Relaxed crystal structures

BaRh2Ge2As4 (P-3m1), relaxed in r2SCAN:
{"group": "P-3m1", "cell": {"a": 4.191, "c": 12.104}, "sites": [["Ba", "1a", 0, 0, 0], ["Rh", "2d", "1/3", "2/3", 0.2515], ["Ge", "2d", "1/3", "2/3", 0.462], ["As", "2c", 0, 0, 0.315], ["As", "2d", "1/3", "2/3", 0.8217]]}

BaRh2Ge2As4 (I4/mcm), relaxed in r2SCAN:
{"group": "I4/mcm", "cell": {"a": 5.95, "c": 20.324}, "sites": [["Ba", "4a", 0, 0, 0.25], ["Rh", "8f", 0, 0, 0.0707], ["Ge", "8h", 0.1543, 0.6543, 0], ["As", "16l", 0.3512, 0.8512, 0.1288]]}

BaRh2Ge2As4 (P-1), relaxed in r2SCAN:
{"group": "P-1", "cell": {"a": 7.236, "b": 4.025, "c": 6.897, "alpha": 86, "beta": 75.77, "gamma": 94.42}, "sites": [["Ba", "1a", 0, 0, 0], ["Rh", "1g", 0, 0.5, 0.5], ["Rh", "1f", 0.5, 0, 0.5], ["Ge", "2i", 0.505, 0.2296, 0.1104], ["As", "2i", 0.2041, 0.0532, 0.3687], ["As", "2i", 0.7063, 0.5332, 0.3499]]}

BaRh2Ge2As4 (P2/m), no spin, relaxed in r2SCAN:
{"group": "P2/m", "cell": {"a": 6.672, "b": 4.236, "c": 6.899, "beta": 91.84}, "sites": [["Ba", "1a", 0, 0, 0], ["Rh", "1c", 0, 0, 0.5], ["Rh", "1h", 0.5, -0.5, 0.5], ["Ge", "2n", 0.6284, 0.5, 0.1368], ["As", "2m", 0.6602, 0, 0.3477], ["As", "2n", 0.1368, 0.5, 0.3594]]}

BaRh2Ge2As4 (P-1), relaxed in r2SCAN:
{"group": "P-1", "cell": {"a": 6.008, "b": 5.959, "c": 44.885, "alpha": 88.4, "beta": 88.2, "gamma": 91.37}, "sites": [["Rh", "2i", 0.9903, 0.1724, 0.0343], ["Rh", "2i", 0.4899, 0.6713, 0.0345], ["Rh", "2i", 0.9745, 0.4069, 0.0906], ["Rh", "2i", 0.4732, 0.9079, 0.0905], ["As", "2i", 0.124, 0.8037, 0.0188], ["As", "2i", 0.367, 0.3009, 0.0184], ["As", "2i", 0.8579, 0.5429, 0.0428], ["As", "2i", 0.6153, 0.0459, 0.0426], ["As", "2i", 0.1034, 0.0378, 0.0843], ["As", "2i", 0.3498, 0.5349, 0.0844], ["As", "2i", 0.8304, 0.7715, 0.1075], ["As", "2i", 0.6056, 0.2738, 0.108], ["Ge", "2i", 0.0015, 0.4314, 0.1444], ["Ge", "2i", 0.4205, 0.9291, 0.1443], ["Rh", "2i", 0.2093, 0.1867, 0.1757], ["Rh", "2i", 0.1974, 0.686, 0.1765], ["Rh", "2i", 0.6925, 0.1953, 0.1665], ["Rh", "2i", 0.7187, 0.6953, 0.1657], ["As", "2i", 0.4762, 0.4466, 0.1983], ["As", "2i", 0.9191, 0.9449, 0.1981], ["Ba", "2i", 0.934, 0.4314, 0.2408], ["Ba", "2i", 0.4399, 0.9325, 0.2408], ["As", "2i", 0.4269, 0.4227, 0.2792], ["As", "2i", 0.9292, 0.9232, 0.2792], ["Ge", "2i", 0.6703, 0.6664, 0.3117], ["Ge", "2i", 0.1698, 0.1661, 0.3119], ["Ge", "2i", 0.9124, 0.4094, 0.3418], ["Ge", "2i", 0.4127, 0.9095, 0.3418], ["As", "2i", 0.155, 0.6523, 0.3742], ["As", "2i", 0.6549, 0.1524, 0.3742], ["Ba", "2i", 0.6456, 0.6438, 0.414], ["Ba", "2i", 0.1454, 0.1437, 0.414], ["As", "2i", 0.136, 0.635, 0.4537], ["As", "2i", 0.6361, 0.1351, 0.4537], ["Ge", "2i", 0.3787, 0.3784, 0.4845], ["Ge", "2i", 0.8788, 0.8783, 0.4845]]}

BaRh2Ge2As4 (Pc), relaxed in r2SCAN:
{"group": "Pc", "cell": {"a": 10.662, "b": 6.085, "c": 6.185, "beta": 84.41}, "sites": [["Ba", "2a", 0.841, 0.7295, 0.27], ["Rh", "2a", 0.1094, 0.7605, -0.0001], ["Rh", "2a", 0.3478, 0.7497, 0.2074], ["As", "2a", 0.0235, 0.8336, 0.6599], ["Ge", "2a", 0.1457, 0.6088, 0.3693], ["As", "2a", 0.3083, 0.8843, 0.8513], ["Ge", "2a", 0.4004, 0.6236, 0.5699], ["As", "2a", 0.5698, 0.8148, 0.0755], ["As", "2a", 0.6098, 0.2123, 0.1629]]}

BaRh2Ge2As4 (Pc), relaxed in r2SCAN:
{"group": "Pc", "cell": {"a": 41.836, "b": 6.118, "c": 6.152, "beta": 92.92}, "sites": [["Rh", "2a", 0.9411, 0.955, 0.989], ["Ge", "2a", 0.948, 0.3701, 0.722], ["Rh", "2a", 0.9896, 0.5633, -0.0463], ["Ge", "2a", 0.9863, 0.1692, 0.1548], ["Rh", "2a", 0.0281, 0.9493, 0.9664], ["Ge", "2a", 0.0259, 0.3067, 0.7786], ["Rh", "2a", 0.0616, 0.5495, 0.009], ["Ge", "2a", 0.0654, 0.1811, 0.1903], ["As", "2a", 0.9126, 0.2477, 0.1944], ["Rh", "2a", 0.1226, 0.2587, 0.0745], ["As", "2a", 0.1111, 0.37, 0.6995], ["As", "2a", 0.1321, 0.1115, 0.4412], ["Rh", "2a", 0.184, 0.2489, 0.3314], ["As", "2a", 0.176, 0.3809, -0.0365], ["As", "2a", 0.1995, 0.1224, 0.711], ["Rh", "2a", 0.2562, 0.2499, 0.7182], ["As", "2a", 0.2414, 0.3757, 0.3387], ["As", "2a", 0.2662, 0.1191, 0.0885], ["Rh", "2a", 0.3172, 0.2477, -0.0278], ["As", "2a", 0.3075, 0.3853, 0.6046], ["Ge", "2a", 0.3316, 0.1253, 0.3515], ["As", "2a", 0.374, 0.3154, 0.8951], ["As", "2a", 0.3842, 0.7082, -0.0105], ["Ba", "2a", 0.4446, 0.2645, 0.1681], ["As", "2a", 0.4784, 0.2231, 0.6865], ["Ge", "2a", 0.511, -0.0028, 0.9437], ["As", "2a", 0.5402, 0.2289, 0.2013], ["Ba", "2a", 0.5908, 0.2378, 0.6293], ["As", "2a", 0.6276, 0.2635, 0.1304], ["Ge", "2a", 0.6572, 0.5001, 0.3911], ["As", "2a", 0.6824, 0.2459, 0.6488], ["Ba", "2a", 0.7285, 0.2514, 0.1597], ["As", "2a", 0.7702, 0.2415, 0.6698], ["Ge", "2a", 0.7986, 0.0003, 0.9296], ["As", "2a", 0.8271, 0.2414, 0.1894], ["Ba", "2a", 0.8686, 0.2448, 0.7022]]}

BaRh2Ge2As4 (P1), relaxed in r2SCAN:
{"group": "P1", "cell": {"a": 42.213, "b": 6.194, "c": 6.092, "alpha": 90.07, "beta": 90.88, "gamma": 87.86}, "sites": [["Rh", "1a", 0.9411, 0.955, 0.989], ["Rh", "1a", 0.9414, 0.0523, 0.4881], ["Ge", "1a", 0.9475, 0.372, 0.7253], ["Ge", "1a", 0.9472, 0.6316, 0.2246], ["Rh", "1a", 0.9888, 0.5537, 0.9474], ["Rh", "1a", 0.9888, 0.4306, 0.447], ["Ge", "1a", 0.9851, 0.1618, 0.1514], ["Ge", "1a", 0.9852, 0.8229, 0.6516], ["Rh", "1a", 0.0267, 0.9322, 0.9523], ["Rh", "1a", 0.0266, 0.0327, 0.4523], ["Ge", "1a", 0.0245, 0.288, 0.7653], ["Ge", "1a", 0.0244, 0.678, 0.2652], ["Rh", "1a", 0.0598, 0.5228, -0.0149], ["Rh", "1a", 0.0597, 0.4254, 0.4853], ["Ge", "1a", 0.0636, 0.1565, 0.1665], ["Ge", "1a", 0.0636, 0.7906, 0.6665], ["As", "1a", 0.9119, 0.2552, 0.1989], ["As", "1a", 0.9123, 0.7665, 0.6976], ["Rh", "1a", 0.1205, 0.2192, 0.0388], ["Rh", "1a", 0.1205, 0.7015, 0.5387], ["As", "1a", 0.1088, 0.3347, 0.6651], ["As", "1a", 0.1087, 0.5923, 0.1648], ["As", "1a", 0.1296, 0.0684, 0.4046], ["As", "1a", 0.1296, 0.8475, 0.9045], ["Rh", "1a", 0.1813, 0.1936, 0.2842], ["Rh", "1a", 0.1813, 0.696, 0.7843], ["As", "1a", 0.1731, 0.3292, 0.9166], ["As", "1a", 0.1731, 0.5647, 0.4164], ["As", "1a", 0.1966, 0.0628, 0.6611], ["As", "1a", 0.1966, 0.8189, 0.1612], ["Rh", "1a", 0.2528, 0.1767, 0.6551], ["Rh", "1a", 0.2528, 0.6766, 0.155], ["As", "1a", 0.2379, 0.307, 0.2776], ["As", "1a", 0.2379, 0.5539, 0.7775], ["As", "1a", 0.2625, 0.0425, 0.024], ["As", "1a", 0.2625, 0.8058, 0.524], ["Rh", "1a", 0.3134, 0.159, 0.8964], ["Rh", "1a", 0.3134, 0.6635, 0.3964], ["As", "1a", 0.3033, 0.3001, 0.5292], ["As", "1a", 0.3034, 0.5267, 0.0291], ["Ge", "1a", 0.3268, 0.0318, 0.2731], ["Ge", "1a", 0.3267, 0.7849, 0.7743], ["As", "1a", 0.37, 0.2155, 0.8079], ["As", "1a", 0.3699, 0.5823, 0.3118], ["As", "1a", 0.3786, 0.6025, 0.8907], ["As", "1a", 0.3781, 0.1895, 0.3915], ["Ba", "1a", 0.4396, 0.3469, 0.1175], ["Ba", "1a", 0.4317, 0.8507, 0.6004], ["As", "1a", 0.4688, 0.3369, 0.6209], ["As", "1a", 0.4734, 0.8428, 0.082], ["Ge", "1a", 0.5025, 0.0878, 0.8416], ["Ge", "1a", 0.5011, 0.5826, 0.8393], ["As", "1a", 0.5309, 0.3352, 0.0748], ["As", "1a", 0.5333, 0.8217, 0.641], ["Ba", "1a", 0.5909, 0.4261, 0.6852], ["Ba", "1a", 0.5664, 0.8737, 0.1636], ["As", "1a", 0.6188, 0.4572, 0.1763], ["As", "1a", 0.6179, 0.9487, 0.5938], ["Ge", "1a", 0.651, 0.1884, 0.3817], ["Ge", "1a", 0.6518, 0.6927, 0.3885], ["As", "1a", 0.6776, 0.4301, 0.6335], ["As", "1a", 0.6866, 0.9325, 0.1996], ["Ba", "1a", 0.735, 0.3234, 0.233], ["Ba", "1a", 0.7249, 0.8298, 0.7114], ["As", "1a", 0.7663, 0.2987, 0.7299], ["As", "1a", 0.7709, 0.79, 0.1924], ["Ge", "1a", 0.7976, 0.0347, 0.9494], ["Ge", "1a", 0.7991, 0.5384, 0.9512], ["As", "1a", 0.8237, 0.2754, 0.2038], ["As", "1a", 0.8281, 0.7812, 0.7187], ["Ba", "1a", 0.8697, 0.2613, 0.718], ["Ba", "1a", 0.869, 0.7811, 0.2171]]}

BaRh2Ge2As4 (P21/c), relaxed in r2SCAN:
{"group": "P2_1/c", "cell": {"a": 10.915, "b": 6.545, "c": 5.617, "beta": 86.35}, "sites": [["Ba", "2b", 0.5, 0.5, 0.5], ["Rh", "4e", 0.0913, 0.2403, 0.9862], ["Ge", "4e", 0.0683, 0.5727, 0.7578], ["As", "4e", 0.2613, 0.3699, 0.2045], ["As", "4e", 0.2715, 0.7553, 0.7302]]}

BaRh2Ge2As4 (P21/c), relaxed in r2SCAN:
{"group": "P2_1/c", "cell": {"a": 9.427, "b": 6.43, "c": 6.283, "beta": 98.5}, "sites": [["Ba", "2d", 0.5, 0, 0.5], ["Rh", "4e", 0.1364, -0.0079, 0.1399], ["Ge", "4e", 0.0941, 0.1526, 0.7699], ["As", "4e", 0.1719, 0.8708, 0.5221], ["As", "4e", 0.3663, -0.0232, -0.0347]]}

BaRh2Ge2As4 (P21), relaxed in r2SCAN:
{"group": "P2_1", "cell": {"a": 6.353, "b": 6.252, "c": 19.991, "beta": 97.83}, "sites": [["Ba", "2a", 0.0972, 0, 0.1309], ["Ba", "2a", 0.3885, 0.9915, 0.8534], ["Rh", "2a", 0.0044, 0.9997, 0.6912], ["Rh", "2a", 0.1769, 1.0086, 0.5653], ["Rh", "2a", 0.3324, 0.0101, 0.4351], ["Rh", "2a", 0.4948, 1.0083, 0.3093], ["Ge", "2a", 0.0251, 0.6481, 0.5429], ["Ge", "2a", 0.1428, 0.3638, 0.7149], ["Ge", "2a", 0.1863, 0.6435, 0.4136], ["Ge", "2a", 0.3528, 0.6444, 0.2864], ["As", "2a", 0.1207, 0.5038, 0.1913], ["As", "2a", 0.1417, 0.1339, 0.3217], ["As", "2a", 0.3077, 0.3836, 0.5871], ["As", "2a", 0.3188, 0.3007, 0.0028], ["As", "2a", 0.3213, 0.689, 0.0028], ["As", "2a", 0.3572, 0.8781, 0.6781], ["As", "2a", 0.3894, 0.4915, 0.8079], ["As", "2a", 0.4731, 0.3819, 0.4565]]}

RhGeAs (Pmn21), no spin, relaxed in r2SCAN:
{"group": "Pmn2_1", "cell": {"a": 2.912, "b": 5.594, "c": 6.228}, "sites": [["Rh", "2a", 0, 0.7448, 0], ["Ge", "2a", 0, 0.9205, 0.3627], ["As", "2a", 0, 0.5841, 0.6262]]}

BaRh2Ge2As4 (P21/c), no spin, relaxed in r2SCAN:
{"group": "P2_1/c", "cell": {"a": 10.031, "b": 6.347, "c": 6.315, "beta": 103.7}, "sites": [["Ba", "2b", 0.5, 0, 0], ["Rh", "4e", 0.1223, 0.0007, 0.1732], ["Ge", "4e", 0.1692, 0.8567, 0.5618], ["As", "4e", 0.102, 0.1317, 0.8022], ["As", "4e", 0.3605, 0.0044, 0.4328]]}
